Relaxed structures: P63/mmc NiSb(0001) on Fm-3m CaF2(111)

1 cell of NiSb(0001) on 1 of CaF2(111), with [1-210] along [10-1]; the film is strained by −2.0% and −2.0% in the plane and +2.3% along its normal. The learned potential PET-MAD placed the film on the substrate, for up to three pairs of terminations. DFT then relaxed up to 6 Å on each side of the interface, with the rest of the substrate held and the rest of the film rigid, and the same atoms of each slab alone.

The interface (6 Ca, 12 F, 5 Ni and 5 Sb atoms), relaxed in r2SCAN+rVV10:
28
Lattice="3.8374 0 0 -1.9187 3.3233 0 0 0 44.8" pbc="T T F"
F 0.004 0.002 7.09
Ca 1.921 1.106 7.899
F 0.004 2.216 8.689
F 1.919 1.107 10.232
Ca -0.004 2.215 11.016
F 1.919 3.322 11.804
F 0 2.216 13.375
Ca 0 0 14.159
F 1.919 1.108 14.942
F 0 0 16.509
Ca 1.919 1.108 17.292
F 0 2.216 18.075
F 1.917 1.109 19.641
Ca -0.002 2.217 20.423
F 3.834 0.002 21.209
F -0.005 2.218 22.759
Ca 3.832 0.003 23.549
F 1.912 1.111 24.199
Ni 1.928 1.102 26.181
Sb -1.908 3.317 27.269
Ni 1.921 1.106 28.65
Sb -0.001 2.216 29.937
Ni 1.923 1.105 31.243
Sb -1.915 3.321 32.547
Ni 1.923 1.105 33.816
Sb 0.005 2.215 35.176
Ni 1.924 1.107 36.388
Sb -1.913 3.32 37.674

The strained slab of P63/mmc NiSb(0001) alone (5 Ni and 5 Sb atoms), relaxed in r2SCAN+rVV10:
10
Lattice="3.8374 0 0 -1.9187 3.3233 0 0 0 25.6" pbc="T T F"
Ni 1.91 1.112 7.032
Sb 3.829 0.004 8.038
Ni 1.898 1.119 9.548
Sb -0.021 2.227 10.782
Ni 1.906 1.114 12.089
Sb 3.824 0.007 13.393
Ni 1.906 1.115 14.663
Sb -0.012 2.224 16.023
Ni 1.907 1.116 17.234
Sb 3.826 0.006 18.52

The interface (6 Ca, 12 F, 5 Ni and 5 Sb atoms), relaxed in r2SCAN+rVV10:
28
Lattice="3.8374 0 0 -1.9187 3.3233 0 0 0 44.8" pbc="T T F"
F 0.004 0.002 6.695
Ca 1.921 1.106 7.504
F 0.004 2.216 8.295
F 1.919 1.107 9.837
Ca -0.004 2.215 10.621
F 1.919 3.322 11.409
F 0 2.216 12.981
Ca 0 0 13.764
F 1.919 1.108 14.547
F 0 0 16.114
Ca 1.919 1.108 16.897
F 0 2.216 17.68
F 1.92 1.108 19.243
Ca 0.002 2.215 20.018
F 0.002 0 20.805
F 0.004 2.215 22.351
Ca 0.004 0 23.128
F 1.923 1.108 23.933
Sb 0.022 0.009 26.7
Ni 0.025 2.223 28.025
Sb 1.947 1.113 29.206
Ni 0.015 2.229 30.614
Sb 0.006 0.018 31.882
Ni 0.006 2.234 33.186
Sb 1.926 1.126 34.479
Ni 0.007 2.233 35.73
Sb 0.003 0.017 37.187
Ni 0.003 2.231 38.196

The strained slab of P63/mmc NiSb(0001) alone (5 Ni and 5 Sb atoms), relaxed in r2SCAN+rVV10:
10
Lattice="3.8374 0 0 -1.9187 3.3233 0 0 0 25.6" pbc="T T F"
Sb 0.055 0.006 7.015
Ni 0.057 2.22 8.352
Sb 1.979 1.111 9.529
Ni 0.048 2.225 10.939
Sb 0.041 0.014 12.207
Ni 0.041 2.23 13.511
Sb 1.961 1.122 14.804
Ni 0.042 2.229 16.055
Sb 0.038 0.012 17.512
Ni 0.038 2.227 18.521
